Relaxed surfaces of Pd6Co4Sc3Zr2Al5 (I-4m2)

Miller indices refer to the conventional cell with roughly a = 4.4 Å, c = 31.1 Å. A slab's termination, or an adsorbate's site, needn't be the most stable one. Unless it was free, the lattice is the bulk crystal's, which may come from another functional.

A (001) slab (10 Al, 8 Co, 12 Pd, 6 Sc and 4 Zr atoms), relaxed in r2SCAN:
40
Lattice="6.2587 0 0 0 6.2587 0 0 0 30.7188" pbc="T T F"
Pd 3.129 0 7.674
Pd 3.129 3.129 7.794
Sc 1.466 1.519 9.038
Sc 4.793 4.74 9.038
Al 4.583 1.538 9.19
Al 1.675 4.721 9.19
Pd 0 3.129 10.646
Co 0 0 10.65
Co 3.129 3.129 10.661
Pd 3.129 0 10.754
Al 1.572 1.567 12.229
Al 4.687 4.692 12.229
Zr 4.716 1.576 12.258
Zr 1.543 4.682 12.258
Pd 0 0 13.822
Co 3.129 0 13.804
Co 0 3.129 13.812
Pd 3.129 3.129 13.816
Sc 1.565 1.563 15.36
Al 4.694 1.566 15.36
Al 1.565 4.693 15.36
Sc 4.694 4.695 15.36
Co 0 0 16.915
Pd 3.129 0 16.897
Pd 0 3.129 16.903
Co 3.129 3.129 16.907
Al 1.558 1.567 18.491
Zr 4.672 1.576 18.461
Zr 1.586 4.683 18.461
Al 4.701 4.692 18.491
Pd 0 0 19.965
Co 3.129 0 20.07
Co 0 3.129 20.058
Pd 3.129 3.129 20.072
Al 4.805 1.538 21.529
Al 1.454 4.721 21.529
Sc 1.663 1.519 21.681
Sc 4.595 4.74 21.681
Pd 0 3.129 22.926
Pd 0 0 23.045

A (001) slab (10 Al, 8 Co, 12 Pd, 6 Sc and 4 Zr atoms), relaxed in r2SCAN with the first 16 atoms held:
40
Lattice="6.2587 0 0 0 6.2587 0 0 0 29.1128" pbc="T T F"
Zr 1.565 1.565 12.239
Al 4.694 1.565 12.239
Al 1.565 4.694 12.239
Zr 4.694 4.694 12.239
Co 0 0 13.803
Pd 3.129 0 13.807
Pd 0 3.129 13.807
Co 3.129 3.129 13.803
Al 1.565 1.565 15.359
Sc 4.694 1.565 15.359
Sc 1.565 4.694 15.359
Al 4.694 4.694 15.359
Pd 0 0 16.912
Co 3.129 0 16.916
Co 0 3.129 16.916
Pd 3.129 3.129 16.912
Pd 0 0 7.64
Pd 3.129 3.129 7.64
Pd 3.129 0 7.693
Pd 0 3.129 7.693
Al 1.565 1.565 9.064
Sc 4.694 1.565 9.095
Sc 1.565 4.694 9.095
Al 4.694 4.694 9.064
Pd 0 0 10.721
Co 3.129 0 10.681
Co 0 3.129 10.681
Pd 3.129 3.129 10.721
Zr 1.565 1.565 18.448
Zr 4.694 4.694 18.448
Al 4.694 1.565 18.505
Al 1.565 4.694 18.505
Co 0 0 20.112
Pd 3.129 0 20.059
Pd 0 3.129 20.059
Co 3.129 3.129 20.112
Al 1.565 1.565 21.46
Al 4.694 4.694 21.46
Sc 4.694 1.565 21.689
Sc 1.565 4.694 21.689

A (116) slab (20 Al, 16 Co, 24 Pd, 12 Sc and 8 Zr atoms), relaxed in r2SCAN:
80
Lattice="6.2587 0 0 0 18.3089 0 0 0 25.2336" pbc="T T F"
Zr 4.703 8.038 7.584
Al 1.573 8.225 7.695
Pd 3.04 17.236 7.699
Co 0.041 17.261 7.797
Sc 1.545 1.082 7.981
Al 4.694 0.925 8.12
Pd 6.231 10.178 8.247
Co 3.115 10.116 8.264
Sc 4.697 12.427 8.504
Pd 6.139 3.17 8.643
Pd 3.252 3.121 8.675
Al 1.563 12.274 8.697
Sc 1.538 5.387 8.808
Al 4.745 5.368 9.131
Co 2.973 14.443 9.219
Pd 0.139 14.47 9.155
Co 6.248 7.468 9.629
Zr 4.696 16.588 9.641
Pd 3.164 7.503 9.695
Al 1.548 16.656 9.699
Pd 0.028 0.494 10.22
Co 3.1 0.487 10.18
Al 4.687 9.667 10.226
Zr 1.572 9.672 10.325
Al 1.564 2.644 10.639
Pd 3.192 11.844 10.735
Co 6.221 11.839 10.715
Sc 4.709 2.645 10.778
Pd 3.065 4.861 11.134
Pd 0.087 4.851 11.189
Al 4.704 13.972 11.197
Sc 1.552 13.949 11.308
Sc 4.713 6.947 11.834
Al 1.587 6.989 11.813
Pd 3.109 16.09 11.817
Co 6.252 16.124 11.814
Al 4.699 18.244 12.316
Zr 1.571 18.262 12.349
Co 3.174 9.088 12.397
Pd 6.217 9.091 12.389
Co 0.045 2.144 12.837
Pd 3.088 2.141 12.845
Al 1.569 11.296 12.918
Zr 4.701 11.279 12.886
Al 4.717 4.243 13.422
Sc 1.584 4.285 13.4
Co 3.122 13.417 13.42
Pd 6.238 13.45 13.417
Sc 4.681 15.592 13.926
Pd 3.216 6.381 14.045
Al 1.574 15.569 14.037
Pd 6.194 6.371 14.1
Sc 1.58 8.587 14.457
Pd 0.063 17.696 14.499
Co 3.092 17.701 14.519
Al 4.694 8.588 14.596
Zr 4.702 1.56 14.909
Al 1.557 1.565 15.008
Pd 3.158 10.737 15.014
Co 6.229 10.744 15.054
Pd 0.034 3.729 15.54
Al 4.677 12.885 15.536
Co 3.119 3.764 15.606
Zr 1.567 12.952 15.593
Co 6.102 15.098 16.016
Al 1.615 5.864 16.103
Pd 3.268 15.071 16.079
Sc 4.667 5.844 16.426
Al 4.692 17.267 16.537
Pd 0.123 8.11 16.559
Pd 3.009 8.062 16.591
Sc 1.567 17.114 16.73
Pd 3.102 1.053 16.987
Co 6.245 1.116 16.971
Al 1.564 10.306 17.114
Sc 4.674 10.15 17.253
Co 3.17 12.28 17.437
Al 4.702 3.007 17.539
Pd 6.17 12.305 17.535
Zr 1.573 3.194 17.65

A (114) slab (20 Al, 16 Co, 24 Pd, 12 Sc and 8 Zr atoms, net moment 0.5 μB), relaxed in r2SCAN with the first 32 atoms held:
80
Lattice="6.2587 0 0 -3.1294 16.919 0 0 0 26.3498" pbc="T T F"
Al -1.565 15.537 11.01
Sc 1.565 15.517 11.001
Co 0 3.54 11.285
Pd 3.129 3.544 11.287
Zr -1.565 8.464 11.562
Al 1.565 8.464 11.562
Pd 0 13.446 11.861
Pd 3.129 13.446 11.861
Zr 1.565 1.509 12.16
Al 4.694 1.509 12.161
Pd 0 6.429 12.436
Co 3.129 6.433 12.437
Al -1.565 11.355 12.713
Sc 1.565 11.375 12.721
Pd 0 16.395 13.035
Co 3.129 16.377 13.028
Al 1.565 4.408 13.315
Sc 4.694 4.408 13.315
Pd 3.129 9.34 13.594
Co 0 9.358 13.601
Sc -1.565 14.359 13.909
Al 1.565 14.38 13.917
Pd 0 2.386 14.194
Co 3.129 2.383 14.193
Zr 1.565 7.307 14.469
Al 4.694 7.307 14.469
Pd 0 12.289 14.768
Pd 3.129 12.289 14.768
Al 1.565 0.351 15.068
Zr 4.694 0.351 15.068
Co 0 5.275 15.344
Pd 3.129 5.272 15.343
Sc 4.714 6.766 7.567
Al 1.538 6.653 7.718
Co -0.069 11.685 8.046
Pd 3.195 11.665 7.96
Sc -1.491 16.749 8.138
Al 1.498 16.621 8.291
Pd 0.028 4.763 8.528
Zr 1.486 9.623 8.475
Co 3.052 4.775 8.567
Al -1.537 9.715 8.702
Pd 0.007 14.636 9.013
Pd 3.125 14.703 8.984
Zr 4.623 2.641 9.107
Al 1.569 2.762 9.304
Pd 3.148 7.646 9.531
Co -0.012 7.653 9.497
Al 1.572 12.528 9.747
Sc -1.582 12.545 9.861
Pd 0.014 0.681 10.103
Co 3.097 0.661 10.103
Al 4.683 5.55 10.388
Sc 1.561 5.598 10.477
Pd 0.071 10.471 10.69
Co 3.062 10.465 10.653
Sc -1.551 10.204 15.616
Al 1.564 10.183 15.68
Pd 3.191 15.242 15.905
Co -0.043 15.243 15.962
Sc 1.56 3.187 16.191
Al 4.674 3.266 16.221
Pd 0.018 8.095 16.533
Co 3.127 8.124 16.514
Sc 1.566 13.172 16.807
Al -1.554 13.181 16.858
Co -0.146 1.184 17.098
Pd 3.196 1.21 17.113
Al 1.589 6.025 17.339
Zr 4.62 6.117 17.528
Pd -0.002 11.005 17.649
Pd 3.162 11.059 17.614
Al 1.599 16.042 17.931
Co 3.078 4.057 18.017
Zr -1.629 16.153 18.026
Pd 0.039 4.063 18.078
Al -1.615 9.068 18.333
Sc 1.664 8.927 18.493
Co 3.14 14.149 18.543
Pd 0.02 14.11 18.647

A (112) slab (20 Al, 16 Co, 24 Pd, 12 Sc and 8 Zr atoms, net moment 0.5 μB), relaxed in r2SCAN with the first 28 atoms held:
80
Lattice="6.2587 0 0 0 16.0273 0 0 0 27.2669" pbc="T T F"
Pd 0 1.833 11.79
Pd 3.129 1.833 11.79
Al 1.565 9.847 11.79
Sc 4.694 9.847 11.79
Zr 1.565 6.786 12.399
Al 4.694 6.787 12.399
Pd 3.129 14.748 12.41
Co 0 14.766 12.406
Al 1.565 3.735 13.007
Sc 4.694 3.714 13.011
Pd 0 11.675 13.021
Co 3.129 11.679 13.021
Al 4.694 0.542 13.643
Sc 1.565 0.563 13.638
Co 0 8.625 13.629
Pd 3.129 8.629 13.628
Co 3.129 5.538 14.243
Pd 0 5.557 14.24
Zr 4.694 13.518 14.25
Al 1.565 13.518 14.25
Pd 0 2.444 14.859
Pd 3.129 2.444 14.859
Sc 1.565 10.458 14.859
Al 4.694 10.458 14.859
Al 1.565 7.398 15.468
Zr 4.694 7.397 15.468
Pd 0 15.359 15.479
Co 3.129 15.377 15.475
Sc 1.641 15.181 7.544
Al 4.62 15.314 7.714
Zr 4.652 12.251 8.029
Al 1.549 12.268 8.241
Pd 0.032 4.323 8.29
Co 3.093 4.293 8.378
Sc 1.571 9.25 8.646
Pd 6.249 1.076 8.728
Pd 3.141 1.141 8.767
Al 4.691 9.288 8.866
Zr 4.605 6.252 9.186
Co 3.149 14.037 9.339
Al 1.586 6.102 9.364
Pd 6.203 14.077 9.366
Al 4.698 3.106 9.879
Co 6.235 11.079 9.872
Sc 1.546 3.079 9.955
Pd 3.132 11.073 9.985
Pd 0.04 8.009 10.528
Co 3.091 8.044 10.497
Al 1.553 15.953 10.519
Sc 4.69 15.988 10.59
Co 6.2 4.991 11.137
Pd 3.192 4.962 11.183
Zr 1.554 12.91 11.223
Al 4.686 12.892 11.193
Co 0.028 12.315 16.043
Sc 1.571 4.329 16.069
Al 4.687 4.337 16.135
Pd 3.09 12.311 16.053
Sc 4.672 1.201 16.723
Pd 0.076 9.212 16.667
Co 3.051 9.161 16.738
Al 1.573 1.188 16.785
Pd 3.144 6.213 17.35
Co 6.244 6.194 17.327
Zr 1.543 14.161 17.369
Al 4.69 14.176 17.37
Sc 4.698 11.071 17.798
Pd 0.019 3.109 17.889
Pd 3.114 3.174 17.939
Al 1.559 11.076 17.947
Co 6.237 0.009 18.363
Pd 3.16 15.983 18.447
Al 4.717 8.108 18.495
Zr 1.465 7.955 18.723
Al 1.5 4.937 18.957
Pd 6.2 12.837 19.022
Co 3.162 12.854 19.004
Sc 4.791 5.053 19.134
Co 6.209 9.887 19.474
Pd 3.188 9.92 19.551
